Relaxed structures: Cmcm Ta3N5(001) on R-3m RbLuS2(0001)

4 cells of Ta3N5(001) on 6 of RbLuS2(0001), with [100] along [11-20]; the film is strained by +1.9% and +0.2% in the plane and −0.7% along its normal. The learned potential PET-MAD placed the film on the substrate, for up to three pairs of terminations. DFT then relaxed up to 6 Å on each side of the interface, with the rest of the substrate held and the rest of the film rigid, and the same atoms of each slab alone.

The interface (18 Lu, 100 N, 18 Rb, 36 S and 60 Ta atoms), relaxed in r2SCAN+rVV10:
232
Lattice="-1.9743 3.4196 0 -17.7686 -10.2587 0 0 0 64" pbc="T T F"
Rb -15.816 -6.852 7.477
Rb -9.893 -3.432 7.477
Rb -3.97 -0.012 7.477
S -13.822 -7.978 9.546
S -7.899 -4.559 9.546
S -1.976 -1.139 9.546
S -17.778 -7.982 9.555
S -11.855 -4.562 9.555
S -5.932 -1.142 9.555
Lu -15.818 -9.129 11.01
Lu -13.813 -5.695 10.989
Lu -9.896 -5.71 11.01
Lu -7.89 -2.275 10.989
Lu -3.973 -2.29 11.01
Lu -1.967 1.144 10.989
S -15.791 -6.835 12.456
S -11.858 -6.844 12.457
S -9.868 -3.415 12.456
S -5.935 -3.424 12.457
S -3.946 0.004 12.456
S -0.012 -0.004 12.457
Rb -17.769 -7.979 14.775
Rb -13.82 -7.979 14.775
Rb -11.846 -4.559 14.775
Rb -7.897 -4.559 14.775
Rb -5.923 -1.14 14.775
Rb -1.974 -1.14 14.775
S -15.794 -9.119 17.134
S -13.82 -5.699 17.134
S -9.871 -5.699 17.134
S -7.897 -2.28 17.134
S -3.949 -2.28 17.134
S -1.974 1.14 17.134
Lu -15.794 -6.839 18.576
Lu -11.846 -6.839 18.576
Lu -9.872 -3.42 18.576
Lu -5.923 -3.42 18.576
Lu -3.949 0 18.576
Lu 0 0 18.576
S -17.769 -7.979 20.017
S -13.82 -7.979 20.017
S -11.846 -4.559 20.017
S -7.897 -4.559 20.017
S -5.923 -1.14 20.017
S -1.974 -1.14 20.017
Rb -15.794 -9.119 22.376
Rb -13.82 -5.699 22.376
Rb -9.872 -5.699 22.376
Rb -7.897 -2.28 22.376
Rb -3.949 -2.28 22.376
Rb -1.974 1.14 22.376
S -15.834 -6.863 24.727
S -11.828 -6.827 24.685
S -9.849 -3.401 24.749
S -5.963 -3.436 24.713
S -3.97 -0.009 24.722
S -17.761 -10.254 24.783
Lu -13.816 -7.977 26.107
Lu -11.838 -4.552 26.134
Lu -5.972 -1.16 26.133
Lu -7.887 -4.548 26.225
Lu -1.973 -1.135 26.193
Lu -17.812 -8.004 26.277
S -13.777 -5.675 27.505
S -4.013 -2.307 27.528
S -9.902 -5.712 27.604
S -17.727 -5.677 27.652
S -7.898 -2.272 27.674
S -2.044 1.102 27.658
Rb -15.484 -6.668 29.626
Rb -4.339 -0.202 29.681
Rb -9.987 -3.48 29.763
N -15.249 -8.671 32.324
N -11.766 -4.385 32.266
N -6.321 -3.517 32.295
N -2.877 0.747 32.331
Ta -16.703 -7.228 32.541
Ta -11.247 -6.364 32.477
Ta -7.753 -2.063 32.48
Ta -2.309 -1.205 32.534
N -12.791 -7.252 32.895
N -9.312 -2.963 32.869
N -3.876 -2.107 32.875
N -18.235 -8.108 32.954
Ta -14.135 -8.028 34.079
N -10.316 -5.827 34.13
Ta -10.658 -3.745 34.054
Ta -5.225 -2.885 34.054
N -6.85 -1.543 34.146
Ta -1.803 1.368 34.115
N -15.748 -6.68 34.174
N -1.43 -0.697 34.203
N -12.889 -7.32 35.54
N -9.434 -3.046 35.531
N -4.005 -2.191 35.539
N -18.318 -8.179 35.557
N -11.77 -4.385 35.938
N -6.344 -3.531 35.944
N -15.229 -8.66 35.959
N -2.895 0.739 35.977
Ta -11.281 -6.379 36.148
Ta -7.824 -2.103 36.147
Ta -16.71 -7.233 36.16
Ta -2.4 -1.251 36.163
Ta -13.679 -7.774 37.35
Ta -10.224 -3.499 37.35
Ta -4.795 -2.644 37.35
Ta -1.34 1.63 37.35
N -15.166 -6.349 37.485
N -9.737 -5.494 37.485
N -6.282 -1.22 37.485
N -0.853 -0.365 37.485
N -17.515 -7.678 37.951
N -12.086 -6.823 37.951
N -8.631 -2.549 37.951
N -3.202 -1.694 37.951
N -14.617 -8.309 39.286
Ta -16.15 -6.931 39.285
Ta -10.72 -6.077 39.285
N -11.162 -4.034 39.286
N -5.732 -3.179 39.286
Ta -7.266 -1.802 39.285
Ta -1.836 -0.947 39.285
N -2.277 1.095 39.286
N -17.52 -7.669 40.618
N -12.091 -6.814 40.618
N -8.636 -2.539 40.618
N -3.207 -1.684 40.618
N -15.165 -6.346 41.082
N -9.736 -5.491 41.082
N -6.281 -1.217 41.082
N -0.852 -0.362 41.082
Ta -13.683 -7.766 41.214
Ta -10.228 -3.491 41.214
Ta -4.799 -2.636 41.214
Ta -1.343 1.638 41.214
Ta -16.733 -7.254 42.454
Ta -11.304 -6.399 42.454
Ta -7.849 -2.124 42.454
Ta -2.419 -1.269 42.454
N -15.247 -8.669 42.584
N -11.792 -4.395 42.584
N -6.363 -3.54 42.584
N -2.908 0.734 42.584
N -18.328 -8.198 43.052
N -12.899 -7.343 43.052
N -9.444 -3.068 43.052
N -4.015 -2.213 43.052
Ta -14.269 -8.081 44.383
N -15.8 -6.707 44.385
N -10.371 -5.852 44.385
Ta -10.814 -3.806 44.383
Ta -5.384 -2.951 44.383
N -6.916 -1.578 44.385
N -1.486 -0.723 44.385
Ta -1.929 1.323 44.383
N -18.328 -8.198 45.717
N -12.899 -7.343 45.717
N -9.444 -3.068 45.717
N -4.015 -2.213 45.717
N -15.245 -8.668 46.187
N -11.79 -4.393 46.187
N -6.361 -3.538 46.187
N -2.906 0.736 46.187
Ta -16.737 -7.246 46.318
Ta -11.308 -6.391 46.318
Ta -7.853 -2.116 46.318
Ta -2.424 -1.261 46.318
Ta -13.679 -7.774 47.553
Ta -10.224 -3.499 47.553
Ta -4.795 -2.644 47.553
Ta -1.34 1.63 47.553
N -15.166 -6.349 47.687
N -9.737 -5.494 47.687
N -6.282 -1.22 47.687
N -0.853 -0.365 47.687
N -17.515 -7.678 48.153
N -12.086 -6.823 48.153
N -8.631 -2.549 48.153
N -3.202 -1.694 48.153
N -14.617 -8.309 49.488
Ta -16.15 -6.931 49.488
Ta -10.72 -6.077 49.488
N -11.162 -4.034 49.488
N -5.732 -3.179 49.488
Ta -7.266 -1.802 49.488
Ta -1.836 -0.947 49.488
N -2.277 1.095 49.488
N -17.52 -7.669 50.82
N -12.091 -6.814 50.82
N -8.636 -2.539 50.82
N -3.207 -1.684 50.82
N -15.165 -6.346 51.285
N -9.736 -5.491 51.285
N -6.281 -1.217 51.285
N -0.852 -0.362 51.285
Ta -13.683 -7.766 51.417
Ta -10.228 -3.491 51.417
Ta -4.799 -2.636 51.417
Ta -1.343 1.638 51.417
Ta -16.724 -7.252 52.633
Ta -11.295 -6.397 52.633
Ta -7.84 -2.122 52.633
Ta -2.41 -1.267 52.633
N -15.223 -8.656 52.821
N -11.768 -4.381 52.821
N -6.339 -3.526 52.821
N -2.884 0.748 52.821
N -18.313 -8.188 53.224
N -12.883 -7.333 53.224
N -9.428 -3.059 53.224
N -3.999 -2.204 53.224
N -15.735 -6.672 54.604
N -10.306 -5.817 54.604
N -6.851 -1.542 54.604
N -1.422 -0.687 54.604
Ta -14.148 -8.037 54.719
Ta -10.693 -3.763 54.719
Ta -5.264 -2.908 54.719
Ta -1.808 1.367 54.719
N -18.193 -8.082 55.809
N -12.763 -7.227 55.809
N -9.308 -2.952 55.809
N -3.879 -2.097 55.809
Ta -16.663 -7.203 56.256
Ta -11.233 -6.349 56.256
Ta -7.779 -2.074 56.256
Ta -2.349 -1.219 56.256
N -15.217 -8.652 56.499
N -11.762 -4.377 56.499
N -6.333 -3.522 56.499
N -2.878 0.752 56.499

The strained slab of Cmcm Ta3N5(001) alone (100 N and 60 Ta atoms), relaxed in r2SCAN+rVV10:
160
Lattice="-1.9743 3.4196 0 -17.7686 -10.2587 0 0 0 38.4" pbc="T T F"
N -15.234 -8.657 7.118
N -11.779 -4.382 7.117
N -6.35 -3.528 7.118
N -2.894 0.747 7.117
Ta -16.672 -7.207 7.319
Ta -11.243 -6.352 7.319
Ta -7.788 -2.078 7.319
Ta -2.358 -1.223 7.319
N -18.216 -8.096 7.733
N -12.786 -7.241 7.734
N -9.331 -2.967 7.733
N -3.902 -2.112 7.734
Ta -14.138 -8.024 8.886
Ta -10.683 -3.75 8.886
Ta -5.253 -2.895 8.886
Ta -1.798 1.379 8.886
N -15.756 -6.679 8.971
N -10.327 -5.824 8.972
N -6.872 -1.55 8.971
N -1.443 -0.695 8.972
N -18.333 -8.176 10.362
N -12.904 -7.322 10.362
N -9.449 -3.047 10.362
N -4.019 -2.192 10.362
N -15.242 -8.662 10.767
N -11.787 -4.387 10.767
N -6.358 -3.532 10.767
N -2.903 0.742 10.767
Ta -16.725 -7.234 10.967
Ta -11.295 -6.379 10.967
Ta -7.84 -2.105 10.967
Ta -2.411 -1.25 10.967
Ta -13.691 -7.774 12.165
Ta -10.236 -3.5 12.165
Ta -4.807 -2.645 12.165
Ta -1.352 1.63 12.165
N -15.179 -6.35 12.3
N -9.749 -5.495 12.3
N -6.294 -1.22 12.3
N -0.865 -0.366 12.3
N -17.528 -7.679 12.766
N -12.099 -6.824 12.766
N -8.643 -2.549 12.766
N -3.214 -1.694 12.766
N -14.629 -8.309 14.101
Ta -16.162 -6.932 14.101
Ta -10.733 -6.077 14.101
N -11.174 -4.035 14.101
N -5.745 -3.18 14.101
Ta -7.278 -1.803 14.101
Ta -1.849 -0.948 14.101
N -2.289 1.095 14.101
N -17.533 -7.669 15.433
N -12.103 -6.814 15.433
N -8.648 -2.54 15.433
N -3.219 -1.685 15.433
N -15.178 -6.347 15.897
N -9.748 -5.492 15.897
N -6.293 -1.217 15.897
N -0.864 -0.363 15.897
Ta -13.695 -7.766 16.029
Ta -10.24 -3.492 16.029
Ta -4.811 -2.637 16.029
Ta -1.356 1.638 16.029
Ta -16.745 -7.254 17.269
Ta -11.316 -6.399 17.269
Ta -7.861 -2.125 17.269
Ta -2.432 -1.27 17.269
N -15.26 -8.67 17.399
N -11.805 -4.396 17.399
N -6.375 -3.541 17.399
N -2.92 0.734 17.399
N -18.34 -8.198 17.867
N -12.911 -7.343 17.867
N -9.456 -3.069 17.867
N -4.027 -2.214 17.867
Ta -14.281 -8.081 19.198
N -15.812 -6.708 19.2
N -10.383 -5.853 19.2
Ta -10.826 -3.807 19.198
Ta -5.397 -2.952 19.198
N -6.928 -1.579 19.2
N -1.499 -0.724 19.2
Ta -1.942 1.322 19.198
N -18.341 -8.198 20.532
N -12.911 -7.343 20.532
N -9.456 -3.069 20.532
N -4.027 -2.214 20.532
N -15.257 -8.668 21.002
N -11.802 -4.394 21.002
N -6.373 -3.539 21.002
N -2.918 0.736 21.002
Ta -16.749 -7.246 21.133
Ta -11.32 -6.391 21.133
Ta -7.865 -2.117 21.133
Ta -2.436 -1.262 21.133
Ta -13.691 -7.774 22.368
Ta -10.236 -3.5 22.368
Ta -4.807 -2.645 22.368
Ta -1.352 1.63 22.368
N -15.179 -6.35 22.502
N -9.749 -5.495 22.502
N -6.294 -1.22 22.502
N -0.865 -0.366 22.502
N -17.528 -7.679 22.968
N -12.099 -6.824 22.968
N -8.643 -2.549 22.968
N -3.214 -1.694 22.968
N -14.629 -8.309 24.303
Ta -16.162 -6.932 24.303
Ta -10.733 -6.077 24.303
N -11.174 -4.035 24.303
N -5.745 -3.18 24.303
Ta -7.278 -1.803 24.303
Ta -1.849 -0.948 24.303
N -2.289 1.095 24.303
N -17.533 -7.669 25.635
N -12.103 -6.814 25.635
N -8.648 -2.54 25.635
N -3.219 -1.685 25.635
N -15.178 -6.347 26.1
N -9.748 -5.492 26.1
N -6.293 -1.217 26.1
N -0.864 -0.363 26.1
Ta -13.695 -7.766 26.232
Ta -10.24 -3.492 26.232
Ta -4.811 -2.637 26.232
Ta -1.356 1.638 26.232
Ta -16.736 -7.252 27.448
Ta -11.307 -6.397 27.448
Ta -7.852 -2.123 27.448
Ta -2.423 -1.268 27.448
N -15.236 -8.656 27.636
N -11.781 -4.382 27.636
N -6.351 -3.527 27.636
N -2.896 0.747 27.636
N -18.325 -8.188 28.039
N -12.896 -7.334 28.039
N -9.441 -3.059 28.039
N -4.011 -2.204 28.039
N -15.748 -6.672 29.419
N -10.318 -5.817 29.419
N -6.863 -1.543 29.419
N -1.434 -0.688 29.419
Ta -14.16 -8.038 29.534
Ta -10.705 -3.763 29.534
Ta -5.276 -2.908 29.534
Ta -1.821 1.366 29.534
N -18.205 -8.082 30.624
N -12.776 -7.227 30.624
N -9.321 -2.953 30.624
N -3.891 -2.098 30.624
Ta -16.675 -7.204 31.071
Ta -11.246 -6.349 31.071
Ta -7.791 -2.075 31.071
Ta -2.362 -1.22 31.071
N -15.229 -8.652 31.314
N -11.774 -4.378 31.314
N -6.345 -3.523 31.314
N -2.89 0.752 31.314
